Relaxed surfaces of ZnNiF6 (R-3)

Miller indices refer to the conventional cell with roughly a = 4.7 Å, c = 13.2 Å. A slab's termination, or an adsorbate's site, needn't be the most stable one. Unless it was free, the lattice is the bulk crystal's, which may come from another functional.

A (01-12) slab (30 F, 5 Ni and 5 Zn atoms), relaxed in r2SCAN+rVV10 with the first 14 atoms held:
40
Lattice="4.7628 0 0 0 5.1573 0 0 0 31.1895" pbc="T T F"
F 1.449 1.269 12.628
F 0.753 4.003 12.603
F 4.066 0.574 13.731
F 3.078 3.143 13.969
F 0.932 2.447 15.072
F 1.629 4.871 15.097
Zn 0 0.759 15.595
Ni 2.381 3.337 15.595
F 3.134 1.804 16.093
F 3.831 4.228 16.117
F 1.685 3.532 17.22
F 0.697 0.943 17.459
F 3.313 0.248 18.562
F 4.01 2.672 18.586
F 2.996 2.4 6.916
F 0.905 1.632 8.021
F 1.52 4.088 7.999
Ni 2.349 2.578 8.503
Zn 0.037 0.019 8.711
F 3.148 1.055 9.001
F 3.783 3.527 8.99
F 1.686 2.779 10.189
F 0.752 0.187 10.514
F 4.008 1.904 11.593
F 3.332 4.638 11.56
Ni 0.005 0.379 12.114
Zn 2.37 2.955 12.061
Ni 4.758 1.139 19.075
Zn 2.393 3.72 19.128
F 1.431 2.036 19.63
F 0.755 4.771 19.596
F 4.011 1.331 20.676
F 3.077 3.896 21
F 1.615 0.463 22.189
F 0.979 3.147 22.199
Zn 4.726 1.499 22.479
Ni 2.414 4.097 22.686
F 3.243 2.587 23.191
F 3.858 5.043 23.169
F 1.766 4.275 24.274
